Relaxed crystal structures

MnCo4Al3 (Im-3m), relaxed in PBE:
{"group": "Im-3m", "cell": {"a": 5.698}, "sites": [["Mn", "2a", 0, 0, 0], ["Co", "8c", 0.25, 0.25, 0.25], ["Al", "6b", 0, 0.5, 0.5]]}
